Relaxed point defects in RuOsTe4 (P2/m)

Each is one defect in a periodic cell, named by the atoms that it adds and removes. Nearby atoms may have rearranged, and its site needn't be the most stable one. Unless it was free, the lattice is the bulk crystal's, which may come from another functional.

One Ru vacancy (Os8Ru7Te32, charge +2), loosely relaxed in r2SCAN+rVV10:
47
Lattice="-10.6066 0 0.0032 -5.3014 8.0848 -6.4165 -5.3014 -8.0848 -6.4165" pbc="T T T"
Te -14.769 0.001 -10.471
Te -9.454 -0.001 -10.516
Os -13.272 -2.034 -9.617
Os -7.968 -2.019 -9.637
Os -13.263 2.028 -9.62
Os -7.963 2.015 -9.637
Te -17.077 -4.053 -8.771
Te -11.754 -4.033 -8.765
Te -17.084 -0.005 -8.769
Te -11.776 -0.006 -8.754
Te -11.755 4.033 -8.764
Te -17.076 4.051 -8.769
Te -9.136 -6.058 -7.276
Te -14.352 -6.029 -7.318
Te -14.448 -2.034 -7.266
Te -9.119 -2.02 -7.28
Te -14.445 2.037 -7.271
Te -9.115 2.023 -7.28
Te -14.352 6.041 -7.317
Te -9.137 6.056 -7.278
Ru -15.911 -4.149 -6.42
Ru -10.607 -4.028 -6.417
Ru -10.608 0.002 -6.413
Ru -5.305 0.002 -6.419
Ru -10.607 4.027 -6.416
Ru -15.911 4.151 -6.418
Te -12.075 -6.059 -5.555
Te -12.1 -2.022 -5.554
Te -6.771 -2.036 -5.569
Te -12.101 2.023 -5.553
Te -6.766 2.039 -5.567
Te -12.076 6.057 -5.554
Te -6.854 -6.044 -5.52
Te -6.86 6.03 -5.513
Te -4.135 -4.06 -4.073
Te -9.452 -4.042 -4.072
Te -9.429 0 -4.078
Te -4.123 -0.001 -4.072
Te -9.451 4.03 -4.072
Te -4.132 4.05 -4.073
Os -7.944 -2.037 -3.217
Os -2.645 -2.024 -3.201
Os -7.937 2.031 -3.214
Os -2.641 2.017 -3.197
Te -6.439 -0.008 -2.369
Te -11.758 -0.006 -2.327
Ru -5.305 -0.001 -0.002

One Ru vacancy (Os8Ru7Te32, charge +1, atomic moments summing to 0.8 μB), relaxed in r2SCAN+rVV10:
47
Lattice="-10.6066 0 0.0032 -5.3014 8.0848 -6.4165 -5.3014 -8.0848 -6.4165" pbc="T T T"
Te -14.76 -0.001 -10.475
Te -9.457 0 -10.505
Os -18.569 -2.023 -9.638
Os -13.272 -2.035 -9.613
Os -18.569 2.023 -9.638
Os -13.271 2.031 -9.615
Te -17.073 -4.051 -8.764
Te -11.764 -4.037 -8.766
Te -17.083 -0.001 -8.771
Te -11.781 -0.002 -8.764
Te -17.072 4.048 -8.763
Te -11.765 4.034 -8.766
Te -9.129 -6.057 -7.27
Te -14.376 -6.047 -7.311
Te -14.438 -2.032 -7.263
Te -9.119 -2.023 -7.283
Te -14.438 2.031 -7.263
Te -9.12 2.022 -7.284
Te -14.377 6.049 -7.31
Te -9.128 6.054 -7.27
Ru -15.909 -4.111 -6.418
Ru -10.606 -4.033 -6.418
Ru -15.91 -0.001 -6.417
Ru -10.606 -0.002 -6.418
Ru -10.607 4.03 -6.418
Ru -15.91 4.107 -6.417
Te -12.082 -6.058 -5.564
Te -12.091 -2.023 -5.551
Te -6.772 -2.034 -5.571
Te -12.091 2.02 -5.551
Te -6.773 2.029 -5.571
Te -12.083 6.056 -5.564
Te -6.834 -6.052 -5.525
Te -6.834 6.043 -5.523
Te -4.14 -4.05 -4.074
Te -9.446 -4.037 -4.071
Te -9.429 -0.001 -4.073
Te -4.129 -0.002 -4.066
Te -9.447 4.035 -4.072
Te -4.139 4.049 -4.074
Os -7.941 -2.034 -3.22
Os -2.644 -2.026 -3.197
Os -7.94 2.032 -3.222
Os -2.643 2.02 -3.197
Te -6.451 -0.001 -2.362
Te -11.754 -0.002 -2.332
Ru -5.304 -0.001 -0.002

One Os vacancy (Os7Ru8Te32, charge +2), loosely relaxed in r2SCAN+rVV10:
47
Lattice="-10.6066 0 0.0032 -5.3014 8.0848 -6.4165 -5.3014 -8.0848 -6.4165" pbc="T T T"
Te -9.517 -0.058 -10.523
Te -14.714 -0.004 -10.481
Os -13.248 -2.039 -9.623
Os -18.549 -1.917 -9.623
Os -13.249 2.025 -9.625
Te -17.085 -4.039 -8.768
Te -11.753 -4.044 -8.759
Te -11.784 -0.003 -8.767
Te -11.786 4.056 -8.769
Te -16.985 -0.053 -8.729
Te -16.991 4.098 -8.726
Te -9.117 2.021 -7.362
Te -14.415 -6.06 -7.257
Te -9.133 -6.06 -7.287
Te -14.411 -2.037 -7.275
Te -9.125 -2.002 -7.281
Te -14.409 2.025 -7.27
Te -14.408 6.085 -7.273
Te -9.129 6.053 -7.278
Ru -10.604 -8.062 -6.407
Ru -10.602 -4.056 -6.408
Ru -5.321 -4.03 -6.418
Ru -15.889 -0.007 -6.411
Ru -10.601 0.012 -6.419
Ru -10.602 4.031 -6.424
Ru -15.89 4.057 -6.411
Ru -5.32 8.076 -6.421
Te -6.81 -6.064 -5.575
Te -12.087 -2.042 -5.561
Te -6.802 -2.001 -5.562
Te -12.079 2.022 -5.566
Te -6.803 2.025 -5.586
Te -6.805 6.049 -5.564
Te -12.083 6.087 -5.563
Te -12.103 -6.059 -5.481
Te -9.419 -4.033 -4.062
Te -4.216 -3.986 -4.105
Te -9.448 0.013 -4.068
Te -4.119 -0.002 -4.062
Te -9.445 4.043 -4.073
Te -4.115 4.055 -4.064
Os -13.258 -2.123 -3.208
Os -7.954 -1.997 -3.209
Os -13.254 2.024 -3.214
Os -7.948 2.026 -3.208
Te -11.791 -0.004 -2.352
Te -6.458 0.004 -2.34

One Te vacancy (Os8Ru8Te31, charge +2), relaxed in r2SCAN+rVV10:
47
Lattice="-10.6066 0 0.0032 -5.3014 8.0848 -6.4165 -5.3014 -8.0848 -6.4165" pbc="T T T"
Te -14.738 0 -10.489
Os -18.493 -2.077 -9.591
Os -13.218 -2.002 -9.618
Os -13.219 2 -9.616
Os -18.494 2.077 -9.589
Te -11.766 -4.043 -8.757
Te -17.086 -0.001 -8.764
Te -11.768 4.043 -8.757
Te -17.073 -4.035 -8.748
Te -11.89 -0.002 -8.688
Te -17.073 4.036 -8.748
Te -14.448 -6.058 -7.296
Te -9.132 -6.066 -7.272
Te -14.432 -2.022 -7.263
Te -9.121 -2.048 -7.294
Te -14.432 2.021 -7.262
Te -9.119 2.049 -7.294
Te -14.449 6.057 -7.298
Te -9.132 6.065 -7.271
Ru -10.613 0 -6.473
Ru -10.609 -4.059 -6.411
Ru -5.307 -4.026 -6.423
Ru -15.903 -0.001 -6.415
Ru -5.307 4.025 -6.423
Ru -10.609 4.058 -6.412
Te -6.784 -6.063 -5.577
Te -6.791 -2.009 -5.56
Te -6.79 2.009 -5.557
Te -6.783 6.059 -5.577
Te -12.112 -6.102 -5.54
Te -12.08 -2.046 -5.547
Te -12.08 2.044 -5.548
Te -12.112 6.102 -5.542
Te -9.436 -4.058 -4.069
Te -4.15 -4.059 -4.075
Te -9.428 0.001 -4.078
Te -4.127 0.003 -4.061
Te -9.437 4.057 -4.069
Te -4.149 4.057 -4.075
Os -13.24 -2.044 -3.191
Os -7.955 -2.032 -3.216
Os -13.237 2.045 -3.19
Os -7.954 2.033 -3.214
Te -11.784 0 -2.354
Te -6.47 -0.001 -2.353
Ru -10.654 -0.001 -0.081
Ru -5.304 0 -0.005

One Te vacancy (Os8Ru8Te31, charge -2), loosely relaxed in r2SCAN+rVV10:
47
Lattice="-10.6066 0 0.0032 -5.3014 8.0848 -6.4165 -5.3014 -8.0848 -6.4165" pbc="T T T"
Te -14.742 0.02 -10.49
Te -9.371 0.032 -10.522
Os -13.272 -2.024 -9.621
Os -7.947 -2.024 -9.617
Os -13.253 2.027 -9.621
Os -8.003 2.026 -9.551
Te -11.789 -4.056 -8.756
Te -17.085 0.031 -8.781
Te -11.769 -0.012 -8.784
Te -17.085 4.022 -8.784
Te -11.766 4.062 -8.784
Te -17.071 -4.061 -8.749
Te -9.159 -6.057 -7.26
Te -14.452 -2.016 -7.281
Te -9.149 -2.033 -7.281
Te -14.446 2.026 -7.284
Te -9.153 2.027 -7.284
Te -14.447 6.07 -7.28
Te -9.143 6.081 -7.283
Te -14.23 -6.057 -7.102
Ru -10.583 -4.034 -6.434
Ru -5.324 -4.027 -6.42
Ru -10.621 -0.013 -6.416
Ru -5.31 0.007 -6.421
Ru -5.309 4.049 -6.425
Ru -10.621 4.064 -6.416
Te -6.761 -6.06 -5.564
Te -12.098 -2.048 -5.556
Te -6.79 -2.025 -5.558
Te -12.102 2.026 -5.552
Te -6.785 2.029 -5.555
Te -12.095 6.099 -5.551
Te -6.786 6.079 -5.555
Te -4.069 -4.067 -4.109
Te -9.437 -4.049 -4.079
Te -9.445 0.012 -4.065
Te -4.141 -0.005 -4.07
Te -9.442 4.036 -4.069
Te -4.143 4.059 -4.071
Os -13.252 -2.01 -3.202
Os -7.966 -2.009 -3.203
Os -7.951 2.024 -3.233
Os -2.672 2.027 -3.196
Te -11.774 0.027 -2.33
Te -6.485 0.023 -2.335
Ru -5.274 -0.003 -0.016
Ru -0.019 -0.005 -0.003

One Te vacancy (Os8Ru8Te31, charge -4, atomic moments summing to 1.7 μB), loosely relaxed in r2SCAN+rVV10:
47
Lattice="-10.6066 0 0.0032 -5.3014 8.0848 -6.4165 -5.3014 -8.0848 -6.4165" pbc="T T T"
Te -14.735 0.023 -10.529
Te -9.342 0.055 -10.545
Os -18.547 -2.01 -9.625
Os -13.28 -2.031 -9.626
Os -13.24 2.025 -9.634
Os -8.061 2.024 -9.502
Te -11.77 -0.019 -8.785
Te -17.103 0.055 -8.779
Te -17.106 3.994 -8.777
Te -11.769 4.069 -8.786
Te -17.086 -4.052 -8.742
Te -11.806 -4.049 -8.733
Te -9.192 -6.056 -7.251
Te -14.452 -2.016 -7.284
Te -9.134 -1.991 -7.293
Te -14.432 2.026 -7.298
Te -9.132 6.045 -7.29
Te -14.45 6.068 -7.284
Te -9.157 2.025 -7.246
Te -14.225 -6.058 -7.093
Ru -10.561 -3.983 -6.459
Ru -5.331 -4.023 -6.42
Ru -15.897 0.013 -6.414
Ru -10.631 0.009 -6.404
Ru -15.897 4.04 -6.414
Ru -10.63 4.041 -6.404
Te -6.759 -6.06 -5.569
Te -12.086 -2.03 -5.554
Te -6.78 -2 -5.557
Te -12.085 6.08 -5.554
Te -6.778 6.053 -5.556
Te -12.111 2.025 -5.534
Te -6.769 2.026 -5.537
Te -9.433 -4.057 -4.109
Te -4.038 -4.09 -4.126
Te -9.441 0.025 -4.069
Te -4.138 -0.013 -4.065
Te -9.445 4.028 -4.067
Te -4.142 4.066 -4.065
Os -13.245 -2.023 -3.207
Os -7.978 -2.002 -3.21
Os -7.949 2.028 -3.223
Os -2.684 2.027 -3.188
Te -11.783 0.02 -2.332
Te -6.503 0.017 -2.322
Ru -5.262 -0.048 -0.045
Ru -0.03 -0.01 -0.007

One Te vacancy (Os8Ru8Te31, charge +1, atomic moments summing to 0.8 μB), loosely relaxed in r2SCAN+rVV10:
47
Lattice="-10.6066 0 0.0032 -5.3014 8.0848 -6.4165 -5.3014 -8.0848 -6.4165" pbc="T T T"
Te -14.728 0 -10.483
Os -18.513 -2.072 -9.593
Os -13.244 -2.017 -9.623
Os -13.244 2.016 -9.624
Os -18.513 2.071 -9.593
Te -17.084 -4.033 -8.753
Te -11.78 -4.043 -8.758
Te -17.097 -0.002 -8.771
Te -11.728 -0.001 -8.822
Te -17.086 4.032 -8.752
Te -11.782 4.042 -8.757
Te -14.449 -6.057 -7.289
Te -9.127 -6.059 -7.269
Te -14.426 -2.014 -7.268
Te -9.127 -2.04 -7.286
Te -14.423 2.014 -7.269
Te -9.124 2.04 -7.285
Te -14.446 6.058 -7.288
Te -9.124 6.061 -7.267
Ru -10.616 -4.057 -6.411
Ru -5.314 -4.029 -6.424
Ru -10.599 0.001 -6.439
Ru -5.305 0.001 -6.423
Ru -5.311 4.029 -6.425
Ru -10.613 4.057 -6.411
Te -6.785 -6.07 -5.561
Te -12.081 -2.03 -5.553
Te -6.791 -2.011 -5.556
Te -12.08 2.031 -5.554
Te -6.789 2.014 -5.554
Te -6.782 6.067 -5.558
Te -12.105 -6.106 -5.535
Te -12.103 6.105 -5.534
Te -9.442 -4.057 -4.066
Te -4.155 -4.049 -4.074
Te -9.438 0.001 -4.075
Te -4.13 0.001 -4.07
Te -4.153 4.047 -4.075
Te -9.44 4.054 -4.066
Os -7.962 -2.026 -3.211
Os -2.639 -2.037 -3.193
Os -13.243 2.036 -3.189
Os -7.958 2.024 -3.209
Te -11.784 -0.001 -2.331
Te -6.469 -0.003 -2.35
Ru -10.642 -0.001 -0.062
Ru -5.297 0 -0.004

One Te vacancy (Os8Ru8Te31, charge -1, atomic moments summing to 0.7 μB), loosely relaxed in r2SCAN+rVV10:
47
Lattice="-10.6066 0 0.0032 -5.3014 8.0848 -6.4165 -5.3014 -8.0848 -6.4165" pbc="T T T"
Ru -10.61 -0.003 -12.829
Te -14.753 0.028 -10.496
Te -9.404 0.019 -10.499
Os -13.275 -2.01 -9.632
Os -7.958 -2.033 -9.619
Os -13.25 2.026 -9.632
Os -8.002 2.025 -9.561
Te -11.787 -4.033 -8.762
Te -17.101 0.015 -8.767
Te -11.776 -0.004 -8.774
Te -17.1 4.035 -8.77
Te -11.776 4.056 -8.774
Te -17.068 -4.058 -8.743
Te -9.151 -6.056 -7.277
Te -14.446 -2.021 -7.286
Te -9.142 -2.041 -7.279
Te -14.426 2.027 -7.286
Te -9.152 2.025 -7.289
Te -14.444 6.073 -7.288
Te -9.142 6.092 -7.277
Te -14.209 -6.059 -7.09
Ru -10.587 -4.028 -6.44
Ru -5.309 -4.032 -6.411
Ru -15.908 0.008 -6.422
Ru -10.606 -0.02 -6.42
Ru -15.91 4.046 -6.424
Ru -10.606 4.07 -6.42
Te -6.764 -6.06 -5.575
Te -12.105 -2.046 -5.555
Te -6.78 -2.024 -5.563
Te -12.088 2.024 -5.553
Te -6.784 2.026 -5.558
Te -12.104 6.098 -5.556
Te -6.78 6.076 -5.561
Te -9.451 -4.06 -4.082
Te -4.102 -4.053 -4.083
Te -9.442 0.018 -4.059
Te -4.145 0.006 -4.071
Te -9.444 4.036 -4.059
Te -4.146 4.046 -4.072
Os -7.972 -2.022 -3.217
Os -2.656 -2 -3.201
Os -7.938 2.027 -3.22
Os -2.661 2.026 -3.201
Te -11.766 0.026 -2.329
Te -6.485 0.002 -2.345
Ru -5.284 -0.003 -0.023

One Te vacancy (Os8Ru8Te31, charge -3, atomic moments summing to 0.8 μB), loosely relaxed in r2SCAN+rVV10:
47
Lattice="-10.6066 0 0.0032 -5.3014 8.0848 -6.4165 -5.3014 -8.0848 -6.4165" pbc="T T T"
Te -14.739 0.024 -10.501
Te -9.358 0.05 -10.537
Os -13.275 -2.028 -9.632
Os -7.954 -2.023 -9.628
Os -13.238 2.026 -9.627
Os -8.051 2.025 -9.505
Te -17.111 0.041 -8.782
Te -11.768 -0.021 -8.778
Te -17.114 4.009 -8.779
Te -11.767 4.072 -8.778
Te -17.081 -4.056 -8.746
Te -11.792 -4.044 -8.739
Te -9.155 -6.058 -7.266
Te -14.448 -2.02 -7.291
Te -9.143 -2.015 -7.286
Te -14.442 2.027 -7.305
Te -14.449 6.072 -7.292
Te -9.143 6.068 -7.283
Te -9.167 2.024 -7.248
Te -14.218 -6.057 -7.093
Ru -10.554 -4.026 -6.446
Ru -5.322 -4.024 -6.423
Ru -15.902 0.008 -6.426
Ru -10.634 -0.015 -6.398
Ru -15.904 4.046 -6.426
Ru -10.633 4.064 -6.397
Te -6.751 -6.059 -5.569
Te -12.094 -2.058 -5.552
Te -6.78 -2.014 -5.565
Te -12.109 2.024 -5.554
Te -12.094 6.107 -5.554
Te -6.78 6.066 -5.563
Te -6.776 2.026 -5.547
Te -9.44 -4.056 -4.081
Te -4.055 -4.083 -4.118
Te -9.438 0.025 -4.061
Te -4.146 -0.004 -4.071
Te -9.441 4.026 -4.059
Te -4.148 4.058 -4.072
Os -7.972 -2.006 -3.216
Os -2.652 -2.01 -3.209
Os -7.937 2.026 -3.218
Os -2.672 2.027 -3.202
Te -11.778 0.025 -2.334
Te -6.49 0.011 -2.324
Ru -5.255 -0.006 -0.03
Ru -0.022 -0.009 -0.009

One interstitial Ru atom (Os8Ru9Te32, charge +2), loosely relaxed in r2SCAN+rVV10:
49
Lattice="-10.6066 0 0.0032 -5.3014 8.0848 -6.4165 -5.3014 -8.0848 -6.4165" pbc="T T T"
Te -14.728 0.027 -10.487
Te -9.438 -0.029 -10.476
Os -18.52 -2.011 -9.64
Os -13.24 -2.005 -9.62
Os -13.238 2.031 -9.646
Os -7.978 2.015 -9.591
Te -17.052 -4.038 -8.775
Te -11.751 -4.034 -8.786
Te -17.058 0.011 -8.757
Te -11.768 0.014 -8.764
Te -11.789 4.045 -8.741
Te -17.362 4.048 -8.398
Te -14.455 -6.055 -7.313
Te -9.066 -6.075 -7.332
Te -14.454 -2.02 -7.311
Te -9.067 -1.995 -7.328
Te -14.426 2.041 -7.307
Te -14.424 6.05 -7.299
Te -9.157 2.008 -7.247
Te -9.151 6.088 -7.241
Ru -10.42 -4.038 -6.573
Ru -15.889 -4.037 -6.424
Ru -15.886 0.009 -6.416
Ru -10.586 -0.004 -6.428
Ru -10.59 4.049 -6.409
Ru -5.296 4.044 -6.376
Te -12.169 -6.255 -5.566
Te -6.752 -6.071 -5.577
Te -6.751 -2.003 -5.573
Te -12.17 -1.816 -5.561
Te -12.085 2.036 -5.579
Te -12.08 6.064 -5.574
Te -6.771 1.992 -5.533
Te -6.766 6.1 -5.527
Ru -11.832 -4.036 -4.404
Te -9.295 -4.036 -4.208
Te -4.169 -4.044 -4.065
Te -9.423 -0.014 -4.067
Te -4.139 0.04 -4.059
Te -4.091 4.044 -4.068
Te -9.425 4.055 -4.064
Os -7.937 -2.022 -3.224
Os -2.685 -2.01 -3.175
Os -13.215 2.016 -3.224
Os -7.94 2.025 -3.207
Te -6.47 0.003 -2.352
Te -11.757 -0.013 -2.343
Ru -10.584 0 0.001
Ru -5.283 0.018 -0.018

One interstitial Ru atom (Os8Ru9Te32, charge -2), relaxed in r2SCAN+rVV10:
49
Lattice="-10.6066 0 0.0032 -5.3014 8.0848 -6.4165 -5.3014 -8.0848 -6.4165" pbc="T T T"
Ru -10.631 0.017 -12.772
Te -14.743 0.005 -10.476
Te -9.418 -0.002 -10.483
Os -18.557 2.013 -9.653
Os -18.559 -2.02 -9.624
Os -13.262 -2.021 -9.632
Os -13.255 2.004 -9.604
Te -17.081 -4.047 -8.77
Te -11.795 -4.033 -8.774
Te -17.082 0.006 -8.771
Te -11.798 -0.008 -8.771
Te -11.767 4.02 -8.737
Te -17.242 4.06 -8.618
Te -14.452 -6.089 -7.283
Te -9.136 -6.067 -7.307
Te -14.436 -2.022 -7.27
Te -9.123 -2.018 -7.317
Te -14.451 2.045 -7.282
Te -9.139 2.03 -7.309
Te -14.506 6.064 -7.345
Te -9.195 6.066 -7.235
Ru -10.587 -4.055 -6.488
Ru -10.585 0.019 -6.487
Ru -10.598 -8.064 -6.4
Ru -15.919 -4.061 -6.435
Ru -15.92 0.017 -6.436
Ru -10.599 4.026 -6.398
Ru -5.33 4.024 -6.356
Te -12.069 -6.033 -5.562
Te -6.717 -2.021 -5.597
Te -12.07 1.996 -5.562
Te -12.088 6.066 -5.57
Te -6.777 -6.057 -5.539
Te -12.015 -2.018 -5.492
Te -6.776 2.014 -5.54
Te -6.788 6.063 -5.522
Te -9.259 -4.03 -4.228
Te -9.256 -0.015 -4.228
Te -4.146 -4.059 -4.096
Te -4.145 0.02 -4.098
Te -9.441 4.038 -4.06
Te -4.113 4.045 -4.068
Ru -10.623 -2.02 -3.22
Os -7.819 -2.024 -3.25
Os -2.794 -2.019 -3.158
Os -13.253 2.03 -3.234
Os -7.952 2.038 -3.188
Te -6.467 0.018 -2.322
Te -11.94 -0.018 -2.2

One interstitial Ru atom (Os8Ru9Te32, charge -4), loosely relaxed in r2SCAN+rVV10:
49
Lattice="-10.6066 0 0.0032 -5.3014 8.0848 -6.4165 -5.3014 -8.0848 -6.4165" pbc="T T T"
Te -14.738 0.01 -10.504
Te -9.416 0.008 -10.489
Os -13.279 -2.011 -9.682
Os -18.548 -2.008 -9.626
Os -13.262 2.008 -9.608
Os -7.938 1.999 -9.564
Te -17.14 -4.048 -8.784
Te -11.798 -0.024 -8.753
Te -11.759 4.041 -8.769
Te -11.88 -4.047 -8.654
Te -17.083 -0.005 -8.724
Te -17.084 4.029 -8.721
Te -14.607 -6.051 -7.411
Te -14.606 -2.041 -7.41
Te -9.127 -6.094 -7.297
Te -9.124 -1.999 -7.29
Te -14.433 2.018 -7.284
Te -9.164 2.034 -7.285
Te -9.16 6.04 -7.281
Te -14.426 6.054 -7.273
Ru -5.519 -4.045 -6.463
Ru -13.328 -4.047 -6.434
Ru -10.607 0.025 -6.433
Ru -5.296 0.027 -6.39
Ru -15.884 4.036 -6.423
Ru -10.632 4.037 -6.405
Ru -5.297 8.049 -6.398
Ru -10.602 8.05 -6.429
Ru -10.396 -4.046 -6.346
Te -12.092 2.014 -5.555
Te -6.79 -6.098 -5.539
Te -6.787 -1.995 -5.531
Te -6.754 2.03 -5.547
Te -6.747 6.046 -5.543
Te -12.084 6.061 -5.547
Te -11.934 -6.043 -5.431
Te -11.935 -2.05 -5.431
Te -4.027 -4.047 -4.16
Te -9.435 -0.017 -4.094
Te -4.11 -0.027 -4.065
Te -9.438 4.037 -4.098
Te -4.139 4.044 -4.064
Te -9.385 -4.044 -4.03
Os -7.976 2.001 -3.265
Os -7.964 -2.011 -3.186
Os -13.252 2.004 -3.216
Os -2.63 -2.018 -3.142
Te -11.782 0.002 -2.318
Te -6.495 0.017 -2.332

One interstitial Ru atom (Os8Ru9Te32, charge +3, atomic moments summing to 0.9 μB), loosely relaxed in r2SCAN+rVV10:
49
Lattice="-10.6066 0 0.0032 -5.3014 8.0848 -6.4165 -5.3014 -8.0848 -6.4165" pbc="T T T"
Ru -10.583 -0.005 -12.791
Te -14.745 0.005 -10.473
Te -9.418 0.001 -10.462
Os -18.55 -2.021 -9.614
Os -13.269 -2.021 -9.626
Os -13.237 2.007 -9.592
Os -7.965 2.039 -9.622
Te -17.084 -4.067 -8.765
Te -17.084 0.024 -8.767
Te -11.764 -4.016 -8.742
Te -11.761 -0.028 -8.745
Te -11.748 4.027 -8.726
Te -17.112 4.097 -8.667
Te -14.582 -2.019 -7.382
Te -9.119 -6.07 -7.273
Te -9.104 -2.016 -7.299
Te -14.424 2.011 -7.252
Te -9.123 2.03 -7.274
Te -14.387 6.063 -7.252
Te -14.415 -6.045 -7.246
Te -9.153 6.065 -7.245
Ru -10.601 -8.062 -6.396
Ru -10.596 -3.974 -6.369
Ru -5.329 -4.05 -6.418
Ru -10.602 -0.063 -6.371
Ru -5.331 0.012 -6.419
Ru -10.604 4.021 -6.395
Ru -5.289 4.051 -6.37
Te -12.304 -2.015 -5.695
Te -6.775 -2.019 -5.571
Te -6.755 -6.09 -5.54
Te -12.085 -6.04 -5.525
Te -12.094 2 -5.531
Te -6.764 2.046 -5.538
Te -12.068 6.065 -5.53
Te -6.773 6.068 -5.531
Te -9.258 -4.129 -4.169
Te -9.288 0.083 -4.152
Te -4.165 -4.051 -4.077
Te -4.167 0.013 -4.077
Te -9.446 4.039 -4.056
Te -4.119 4.043 -4.043
Ru -10.678 -2.052 -3.812
Os -7.928 -2.021 -3.226
Os -2.748 -2.018 -3.206
Os -7.939 2.036 -3.172
Os -2.667 2.004 -3.206
Te -11.796 -0.052 -2.257
Te -6.45 0.016 -2.308

One interstitial Ru atom (Os8Ru9Te32, charge +1, atomic moments summing to 0.9 μB), loosely relaxed in r2SCAN+rVV10:
49
Lattice="-10.6066 0 0.0032 -5.3014 8.0848 -6.4165 -5.3014 -8.0848 -6.4165" pbc="T T T"
Te -14.724 0.021 -10.489
Te -9.444 -0.035 -10.48
Os -18.521 -2.012 -9.633
Os -13.246 -2.013 -9.625
Os -13.229 2.016 -9.638
Os -8.014 1.999 -9.59
Te -17.043 -4.037 -8.785
Te -11.753 -4.039 -8.777
Te -17.065 0.019 -8.764
Te -11.768 -0.001 -8.766
Te -11.78 4.045 -8.758
Te -17.335 4.047 -8.41
Te -14.454 -6.062 -7.308
Te -9.062 -6.078 -7.321
Te -14.454 -2.011 -7.31
Te -9.064 -2 -7.316
Te -14.421 2.047 -7.304
Te -14.417 6.048 -7.299
Te -9.153 2.01 -7.243
Te -9.154 6.086 -7.246
Ru -10.409 -4.04 -6.584
Ru -15.886 -4.036 -6.436
Ru -15.893 0.018 -6.421
Ru -10.586 -0.008 -6.428
Ru -10.593 4.049 -6.415
Ru -5.282 4.048 -6.367
Te -12.176 -6.25 -5.552
Te -6.744 -6.067 -5.565
Te -6.744 -2.007 -5.563
Te -12.174 -1.826 -5.555
Te -12.082 2.034 -5.574
Te -12.078 6.06 -5.566
Te -6.766 2.002 -5.526
Te -6.768 6.094 -5.529
Ru -11.853 -4.036 -4.424
Te -9.317 -4.038 -4.176
Te -4.139 -4.036 -4.087
Te -9.424 -0.014 -4.068
Te -4.141 0.047 -4.065
Te -9.418 4.049 -4.081
Te -4.091 4.05 -4.069
Os -7.927 -2.009 -3.22
Os -2.71 -1.989 -3.174
Os -13.219 2.025 -3.221
Os -7.948 2.023 -3.208
Te -6.467 0.01 -2.353
Te -11.766 -0.007 -2.345
Ru -10.589 -0.008 -0.003
Ru -5.287 0.019 -0.014

One interstitial Ru atom (Os8Ru9Te32, charge -1, atomic moments summing to 0.8 μB), loosely relaxed in r2SCAN+rVV10:
49
Lattice="-10.6066 0 0.0032 -5.3014 8.0848 -6.4165 -5.3014 -8.0848 -6.4165" pbc="T T T"
Ru -10.622 0.012 -12.787
Te -14.743 0 -10.487
Te -9.42 -0.004 -10.486
Os -13.263 -2.023 -9.631
Os -7.953 -2.02 -9.625
Os -18.557 2.009 -9.64
Os -13.26 2.005 -9.609
Te -17.076 -4.044 -8.771
Te -11.791 -4.038 -8.775
Te -17.073 0.001 -8.772
Te -11.789 -0.009 -8.778
Te -11.766 4.022 -8.754
Te -17.229 4.05 -8.627
Te -14.44 -6.084 -7.279
Te -9.134 -6.065 -7.292
Te -14.436 -2.022 -7.277
Te -9.129 -2.02 -7.311
Te -14.441 2.044 -7.278
Te -9.135 2.028 -7.294
Te -14.478 6.064 -7.342
Te -9.187 6.065 -7.223
Ru -10.594 -4.052 -6.472
Ru -10.593 0.014 -6.476
Ru -10.606 -8.065 -6.408
Ru -15.915 -4.061 -6.432
Ru -15.913 0.018 -6.433
Ru -10.609 4.027 -6.408
Ru -5.322 4.032 -6.369
Te -12.075 -6.04 -5.554
Te -6.725 -2.021 -5.614
Te -12.076 2 -5.554
Te -12.085 6.066 -5.558
Te -6.774 -6.061 -5.541
Te -12.04 -2.018 -5.495
Te -6.773 2.018 -5.542
Te -6.783 6.065 -5.526
Te -9.283 -4.037 -4.214
Te -9.282 -0.005 -4.218
Te -4.14 -4.062 -4.095
Te -4.143 0.02 -4.092
Te -9.446 4.042 -4.07
Te -4.121 4.048 -4.067
Os -7.826 -2.021 -3.274
Ru -10.615 -2.018 -3.215
Os -13.258 2.033 -3.224
Os -7.962 2.037 -3.195
Os -2.788 -2.021 -3.145
Te -6.469 0.021 -2.334
Te -11.928 -0.007 -2.209

One interstitial Ru atom (Os8Ru9Te32, charge -3, atomic moments summing to 0.9 μB), loosely relaxed in r2SCAN+rVV10:
49
Lattice="-10.6066 0 0.0032 -5.3014 8.0848 -6.4165 -5.3014 -8.0848 -6.4165" pbc="T T T"
Te -14.738 0.006 -10.499
Te -9.419 0.014 -10.488
Os -13.28 -2.011 -9.681
Os -18.557 -2.019 -9.645
Os -13.264 2.004 -9.599
Os -7.934 2.001 -9.558
Te -17.135 -4.048 -8.797
Te -11.795 -0.026 -8.751
Te -11.761 4.038 -8.769
Te -11.875 -4.046 -8.67
Te -17.087 -0.021 -8.737
Te -17.085 4.039 -8.725
Te -14.598 -6.05 -7.401
Te -14.599 -2.047 -7.401
Te -9.123 -6.095 -7.298
Te -9.126 -1.997 -7.304
Te -14.434 2.016 -7.268
Te -9.148 2.03 -7.273
Te -9.149 6.046 -7.276
Te -14.437 6.062 -7.276
Ru -5.502 -4.049 -6.479
Ru -13.276 -4.049 -6.411
Ru -10.599 0.025 -6.428
Ru -5.313 0.021 -6.395
Ru -15.902 4.039 -6.421
Ru -10.616 4.038 -6.406
Ru -10.598 8.052 -6.428
Ru -5.313 8.054 -6.393
Ru -10.413 -4.046 -6.349
Te -12.087 2.018 -5.556
Te -6.765 6.045 -5.55
Te -12.089 6.059 -5.563
Te -6.796 -6.093 -5.532
Te -6.798 -2.002 -5.539
Te -6.762 2.032 -5.55
Te -11.918 -6.048 -5.42
Te -11.92 -2.045 -5.422
Te -4.036 -4.05 -4.153
Te -9.438 -0.014 -4.081
Te -4.12 -0.022 -4.072
Te -9.435 4.039 -4.101
Te -4.155 4.035 -4.061
Te -9.385 -4.046 -4.025
Os -7.979 2.005 -3.265
Os -7.96 -2.012 -3.187
Os -13.255 2.006 -3.223
Os -2.636 -2.011 -3.145
Te -11.785 0.006 -2.319
Te -6.495 0.019 -2.333
